Relaxed structures: MgRu on amorphous SiO2

The learned potential PET-MAD made the oxide and the electrode by melting and quenching. DFT then relaxed the atoms toward forces of 0.1 eV/Å.

A periodic stack of oxide and electrode (Mg33O68Ru33Si34), relaxed in r2SCAN:
168
Lattice="10.5 0 0 0 10.5 0 0 0 25.1576" pbc="T T T"
Si 7.095 5.32 0.149
Si 4.248 6.228 0.269
O 5.83 9.979 0.415
Si 4.529 0.472 0.576
O 9.559 2.904 0.562
O 3.444 4.849 0.645
O 5.762 5.96 0.728
O 8.357 10.308 0.732
O 1.173 5.843 1.034
Si 0.822 7.42 1.01
O 9.704 7.446 1.133
O 3.765 7.486 1.124
O 3.273 10.072 1.055
O 8.205 5.109 1.323
O 1.424 3.15 1.418
Si 2.106 4.627 1.535
O 4.66 1.707 1.618
Si 10.448 2.567 1.905
Si 3.177 8.73 1.941
O 10.302 0.929 2.098
Si 8.907 6.36 2.064
O 1.604 8.301 2.147
Si 8.818 0.224 2.255
O 7.69 7.113 2.799
O 7.965 1.389 2.962
O 2.361 4.79 3.138
Si 4.895 2.069 3.176
O 10.032 5.959 3.156
O 10.06 3.284 3.308
O 4.049 9.05 3.287
O 8.631 9.484 3.308
O 6.141 3.094 3.499
O 4.192 6.574 3.731
O 3.582 2.615 3.919
O 5.597 0.829 3.993
Si 7.94 8.171 3.987
Si 6.958 1.794 4.166
Si 4.787 8.015 4.314
Si 2.661 3.822 4.407
O 6.382 8.317 4.572
Si 10.312 6.402 4.684
O 1.417 6.82 4.846
Si 3.034 6.492 4.935
Si 10.249 3.316 5.004
O 9.135 7.547 4.975
O 1.397 3.174 5.105
O 3.24 4.941 5.518
O 10.061 5.042 5.57
O 7.446 1.872 5.67
O 3.823 7.771 5.689
Mg 9.129 1.824 6.929
Mg 6.4 2.219 7.388
Mg 3.69 4.467 7.743
Mg 9.808 5.123 7.783
Mg 2.305 7.639 8.312
Mg 9.909 9.376 8.342
Mg 5.83 9.644 8.317
Mg 2.23 0.141 8.409
Mg 5.5 6.833 9.045
Ru 7.892 0.489 9.154
Ru 6.021 4.295 9.183
Ru 8.219 3.125 9.292
Ru 1.79 5.138 9.544
Ru 10.339 1.335 9.67
Ru 7.954 8.094 9.714
Ru 8.154 5.689 9.995
Ru 4.002 9.06 10.148
Mg 5.496 1.658 10.239
Mg 2.258 2.522 10.245
Ru 10.285 4.038 10.267
Ru 4.133 4.507 10.559
Mg 0.129 7.051 10.676
Ru 3.059 6.823 10.753
Ru 6.685 9.672 11.056
Ru 9.428 9.924 11.082
Mg 1.659 10.074 11.141
Ru 8.267 1.794 11.352
Mg 6.712 4.204 11.798
Mg 5.427 7.351 11.911
Ru 0.075 2.31 12.201
Mg 8.248 7.545 12.222
Ru 4.355 10.127 12.255
Mg 1.72 4.641 12.393
Ru 4.226 2.757 12.46
Ru 9.352 4.79 12.463
Ru 6.349 1.265 12.928
Ru 2.248 1.579 12.935
Ru 2.252 7.549 12.879
Ru 0.029 8.896 13.009
Ru 4.328 5.266 13.143
Mg 8.845 0.338 13.551
Ru 10.444 6.574 13.641
Ru 6.491 9.307 13.766
Ru 8.271 3.005 13.959
Ru 2.198 9.843 13.991
Mg 7.197 5.833 14.238
Ru 5.812 3.308 14.318
Ru 4.339 8.165 14.252
Mg 4.444 0.69 14.817
Mg 2.997 3.464 14.818
Ru 2.224 6.037 14.828
Ru 8.527 8.351 14.781
Mg 0.458 1.629 15.039
Mg 10.147 4.512 15.26
Ru 0.271 9.47 15.409
Mg 4.716 5.725 15.806
Mg 7.438 0.954 15.896
Ru 0.262 7.178 16.141
Mg 2.708 8.274 16.289
Mg 6.143 8.349 16.262
Mg 7.255 3.872 16.475
Mg 8.409 6.575 17.078
Mg 1.951 4.971 17.261
Mg 9.035 9.473 17.496
O 7.913 0.725 18.006
Mg 0.798 7.053 18.657
O 1.727 5.059 19.201
O 9.909 1.753 19.261
Si 8.282 1.474 19.379
O 7.432 2.86 19.61
Si 7.614 8.462 19.611
O 2.143 1.814 19.711
O 4.86 2.535 19.878
O 7.317 6.864 19.861
Si 0.612 1.994 20.287
Mg 0.067 9.327 20.465
Si 3.453 2.253 20.624
Si 6.172 3.202 20.583
O 6.486 9.315 20.602
Si 1.687 4.545 20.729
O 6.003 4.799 20.704
O 8.101 0.795 20.886
O 0.469 3.456 20.947
Si 1.92 7.3 21.029
O 8.761 8.824 21.078
Si 6.855 6.079 21.193
O 2.997 3.685 21.254
O 3.523 7.359 21.349
O 0.476 0.767 21.409
O 3.767 1.034 21.645
Si 7.628 9.908 21.614
O 1.453 5.835 21.683
O 8.211 5.551 21.936
O 1.225 8.482 22.036
O 6.266 2.644 22.125
O 5.987 7.054 22.159
Si 4.517 7.593 22.594
O 4.4 9.203 22.938
Si 3.693 0.169 23.004
Si 0.699 0.692 23.055
O 8.634 2.676 23.184
O 9.791 7.325 23.159
O 7.396 9.944 23.237
Si 8.985 5.964 23.296
O 2.13 0.07 23.37
Si 0.366 8.454 23.433
Si 7.059 2.742 23.529
O 10.223 9.968 23.519
O 0.553 2.158 23.698
O 9.953 4.757 23.837
O 4.108 6.67 23.874
Si 9.839 3.16 24.142
O 4.268 1.037 24.238
O 7.819 6.374 24.335
O 6.704 4.052 24.394
O 6.842 1.557 24.58
O 1.222 8.081 24.738
Si 7.169 10.498 24.788

A periodic stack of oxide and electrode (Mg33O68Ru33Si34), relaxed in r2SCAN:
168
Lattice="10.5 0 0 0 10.5 0 0 0 26.6433" pbc="T T T"
O 7.011 7.455 0.128
O 5.386 5.355 0.384
Si 3.532 8.487 0.401
O 6.757 3.199 0.849
Si 5.246 3.788 0.755
O 9.437 3.882 0.914
O 7.268 9.997 0.95
Si 0.337 4.726 1.009
Si 5.943 6.708 1.076
O 4.692 7.722 1.238
O 1.629 3.829 1.377
O 2.788 9.472 1.427
Si 8.168 3.182 1.667
O 8.553 1.632 1.918
O 2.627 1.544 2.006
O 4.286 3.641 2.059
O 0.112 5.836 2.167
Si 7.932 0.175 2.258
Si 2.753 3.122 2.292
O 6.722 6.312 2.444
Si 2.521 0.045 2.591
O 9.081 9.652 2.738
O 7.828 3.95 3.06
O 1.06 10.273 3.191
O 6.848 0.379 3.447
Si 7.421 5.421 3.613
Si 10.389 6.299 3.7
Si 10.322 9.419 3.74
O 2.457 3.482 3.838
O 0.207 7.869 3.818
O 3.593 10.436 3.794
O 8.826 6.071 4.123
O 4.793 7.501 4.451
O 0.993 5.556 4.644
O 6.292 5.294 4.793
O 0.043 1.963 4.864
Si 2.194 4.534 5.032
Si 6.652 0.397 5.058
O 9.893 9.934 5.224
Si 3.78 0.359 5.346
Si 4.986 6.104 5.313
O 5.234 1.125 5.421
O 3.606 5.268 5.396
O 6.507 9.341 5.565
Si 9.574 0.939 5.731
O 7.964 1.116 5.737
Si 5.161 8.453 5.75
O 2.489 1.161 5.883
Si 1.166 2.079 6.099
O 3.962 9.454 6.163
O 1.656 3.612 6.274
O 5.34 7.065 6.686
O 10.479 1.352 7.11
Mg 0.273 6.433 7.81
Mg 8.196 4.414 8.44
Mg 5.778 6.819 8.777
Mg 9.957 1.45 9.293
Mg 1.877 9.868 9.341
Mg 3.68 2.182 9.365
Mg 3.013 5.242 9.387
Ru 5.753 4.055 9.845
Mg 8.746 8.021 9.834
Ru 1.077 7.499 10.044
Ru 10.082 5.587 10.208
Mg 7.475 0.212 10.492
Ru 3.515 7.759 10.528
Ru 7.54 5.631 10.645
Ru 8.04 2.978 10.723
Mg 4.508 10.184 10.938
Mg 1.043 3.5 10.989
Ru 6.307 8.224 11.108
Ru 4.958 5.887 11.22
Ru 5.754 2.041 11.272
Ru 10.248 9.877 11.314
Ru 3.721 3.564 11.675
Mg 1.967 1.128 12.019
Ru 9.738 1.76 12.025
Mg 2.103 5.964 12.003
Ru 1.878 8.869 12.157
Ru 9.338 4.562 12.367
Mg 10.033 7.316 12.387
Ru 8.359 9.432 12.678
Mg 6.449 4.163 12.95
Ru 4.537 7.811 12.881
Mg 7.279 6.862 13.003
Ru 5.978 9.825 13.306
Ru 4.559 1.818 13.392
Mg 7.459 1.61 13.553
Ru 4.074 5.256 13.598
Ru 3.406 10.019 13.598
Mg 2.241 3.183 14.095
Mg 10.391 10.384 14.098
Ru 10.007 2.699 14.272
Mg 0.609 5.587 14.499
Ru 8.542 5.036 14.625
Mg 2.74 7.435 14.662
Mg 9.025 7.802 15.166
Ru 4.841 3.481 15.309
Ru 7.54 9.992 15.293
Mg 5.831 6.419 15.351
Ru 4.832 9.316 15.532
Ru 3.504 1.028 15.572
Ru 1.776 9.548 15.742
Ru 7.145 3.654 15.947
Ru 8.646 1.689 16.008
Ru 1.062 1.387 16.116
Ru 2.95 5.186 16.108
Ru 0.729 3.818 16.283
Mg 5.932 1.204 16.631
Ru 3.891 7.241 17.142
Mg 9.876 9.921 17.166
Mg 9.044 5.12 17.295
Mg 1.076 7.077 17.272
Mg 3.077 2.873 17.396
Mg 6.394 8.527 17.466
Mg 5.343 4.97 17.719
Mg 3.235 9.86 17.835
Mg 10.264 2.283 18.202
O 9.804 6.502 18.49
Mg 3.424 7.127 19.643
Si 0.291 9.413 19.679
Si 10.147 6.601 20.038
O 0.857 2.511 20.101
O 1.742 10.409 20.054
O 0.729 7.832 20.23
O 0.45 5.246 20.515
Si 1.682 1.277 20.905
O 8.823 6.725 21.028
O 9.814 9.751 21.01
Si 0.341 3.765 21.085
O 3.03 2.063 21.423
O 9.322 3.35 21.36
O 3.741 7.23 21.845
O 6.515 7.819 21.935
O 6.809 2.989 21.962
O 0.813 0.986 22.253
O 3.68 4.63 22.296
Si 7.835 6.897 22.287
Si 9.971 0.077 22.359
Si 8.345 2.555 22.361
O 1.258 3.704 22.421
O 8.652 1.008 22.501
Si 2.809 3.256 22.527
Si 5.085 7.875 22.674
O 7.148 5.523 22.803
Si 3.575 6.043 23.082
Si 6.862 4.02 23.259
O 4.777 9.338 23.266
O 8.613 7.558 23.541
O 10.102 9.734 23.709
O 8.27 3.355 23.81
O 4.887 6.698 23.825
O 3.19 2.718 23.994
O 5.61 3.747 24.219
O 2.377 5.978 24.154
Si 9.647 8.396 24.456
O 5.127 1.075 24.6
O 0.468 7.55 24.746
Si 5.135 9.972 24.725
Si 4.604 2.586 24.758
O 6.621 9.489 25.112
Si 1.533 6.578 25.427
O 4.108 9.405 25.835
O 9 8.821 25.879
O 0.725 5.437 26.246
O 4.411 2.945 26.306
O 2.514 7.386 26.428
Si 7.475 8.949 26.372

A periodic stack of oxide and electrode (Mg33O68Ru33Si34), relaxed in r2SCAN:
168
Lattice="10.5 0 0 0 10.5 0 0 0 27.7509" pbc="T T T"
O 8.611 8.952 0.746
Si 10.027 8.165 0.756
O 3.553 0.822 1
Si 7.102 9.438 0.964
O 0.515 9.287 1.333
Si 6.157 1.883 1.447
O 6.926 0.467 1.578
O 10.303 6.841 1.692
O 6.802 3.304 2.002
O 6.574 8.317 1.983
O 1.446 0.952 2.239
O 2.424 6.647 2.3
O 4.574 4.972 2.354
Si 3.048 1.281 2.518
O 4.862 2.187 2.533
Si 0.475 10.262 2.602
Si 0.889 6.239 2.758
Si 5.462 3.73 2.897
O 0.837 4.623 2.902
O 9.509 0.347 3.082
Si 3.77 6.201 3.103
O 2.608 2.709 3.283
O 4.817 7.368 3.472
Si 6.331 7.931 3.503
O 3.599 0.13 3.569
Si 1.24 3.38 3.884
O 1.031 9.454 3.898
O 10.354 2.566 4.131
O 0.533 6.79 4.245
O 7.354 6.859 4.221
Si 9.421 1.272 4.439
O 5.729 3.996 4.446
O 6.56 9.268 4.398
O 3.215 5.748 4.529
O 7.873 1.65 4.848
Si 3.881 0.105 5.169
O 5.016 1.297 5.305
O 1.723 3.823 5.388
Si 0.958 9.902 5.449
O 10.186 0.416 5.623
O 2.377 0.119 5.85
Si 7.678 6.681 5.824
Si 0.374 6.96 5.835
Si 6.556 1.526 5.855
Si 2.701 5.019 5.853
O 4.609 9.342 5.958
Si 6.249 9.285 6.007
Si 5.7 4.259 6.059
O 9.287 6.572 6.15
O 0.641 8.52 6.282
O 6.789 5.432 6.359
O 4.144 4.559 6.534
O 1.617 6.09 6.594
O 7.04 7.992 6.624
O 6.845 0.141 6.677
O 6.372 2.909 6.692
Mg 2.296 6.632 8.975
Mg 0.211 9.242 9.144
Mg 7.501 8.003 9.327
Mg 3.801 8.999 9.517
Mg 5.267 1.054 9.998
Mg 3.92 4.004 10.032
Mg 6.8 4.9 9.952
Mg 2.318 1.473 10.115
Mg 8.217 0.736 10.553
Ru 4.825 6.723 10.587
Mg 9.86 6.337 10.895
Ru 1.586 8.265 11.071
Ru 6.09 9.067 11.121
Ru 9.181 8.937 11.298
Ru 0.534 0.159 11.511
Ru 6.599 2.788 11.607
Mg 0.289 3.144 11.638
Mg 2.325 5.926 11.709
Ru 7.152 6.804 11.821
Ru 3.527 10.277 11.777
Ru 5.005 4.921 12.244
Ru 4.199 2.392 12.289
Ru 8.08 4.655 12.402
Ru 6.071 0.524 12.609
Mg 4.238 7.926 12.903
Ru 1.91 1.491 13.146
Mg 8.533 1.913 13.186
Ru 2.679 4.041 13.276
Ru 10.112 7.662 13.266
Ru 7.684 8.927 13.26
Ru 0.026 5.073 13.413
Ru 1.861 9.288 13.419
Mg 10.008 10.346 14.034
Ru 4.194 0.185 14.195
Mg 6.248 3.402 14.181
Ru 1.768 6.797 14.244
Mg 7.681 6.367 14.433
Ru 0.469 2.758 14.745
Ru 8.756 3.858 14.913
Mg 4.361 5.769 14.916
Ru 7.191 0.285 14.996
Mg 3.823 2.604 15.403
Mg 5.944 8.47 15.394
Ru 1.907 4.523 15.521
Ru 3.323 8.546 15.538
Mg 1.855 0.428 15.695
Ru 0.606 8.545 15.689
Mg 10.065 5.951 15.889
Ru 8.688 8.745 15.884
Ru 9.259 1.559 16.085
Ru 6.554 2.034 16.476
Ru 5.885 4.347 16.81
Ru 2.066 6.687 16.805
Mg 4.765 10.491 16.86
Mg 7.36 6.824 17.34
Ru 3.53 4.624 17.42
Ru 4.534 7.066 17.363
Mg 1.203 2.878 17.521
Mg 8.384 3.63 17.608
Mg 10.388 10.356 17.695
Mg 7.557 0.071 18.075
Mg 2.554 8.989 18.079
Mg 10.379 7.544 18.184
Mg 4.573 2.441 18.404
Mg 5.591 5.393 19.197
Mg 2.592 6.129 19.357
O 8.15 10.384 19.909
Si 0.752 9.482 20.288
O 0.712 0.56 20.849
O 7.399 7.994 20.787
Si 8.4 9.318 21.033
O 9.958 8.777 21.08
O 2.157 8.951 21.071
O 5.695 5.997 21.425
O 3.148 6.561 21.464
O 4.83 8.5 21.6
Si 6.185 7.584 21.735
Si 3.255 8.182 21.9
O 1.505 2.721 22.039
O 3.794 4.101 22.126
Si 4.293 5.623 22.216
Si 0.986 1.197 22.274
O 8.038 9.755 22.601
Si 2.444 3.66 22.939
O 2.024 0.378 23.293
O 6.69 7.656 23.28
O 10.274 1.058 23.41
O 1.656 5.015 23.394
O 3.022 8.222 23.511
O 4.484 6.111 23.748
Si 7.503 8.938 23.883
O 2.889 2.911 24.296
Si 0.851 0.355 24.46
Si 3.712 7.262 24.63
O 0.131 6.616 24.773
O 6.461 9.813 24.786
Si 1.358 5.564 24.904
O 8.664 8.385 24.877
O 0.546 9.38 25.037
Si 10.157 8.055 25.386
O 2.603 6.447 25.48
O 4.624 8.126 25.637
O 1.142 1.434 25.653
Si 2.052 2.788 25.682
O 1.216 4.202 25.826
Si 5.416 9.506 25.986
O 4.347 0.214 26.24
O 3.145 2.573 26.847
O 10.285 7.788 26.974
Si 4.116 1.383 27.349
O 6.255 9.331 27.358
O 5.584 2.028 27.699
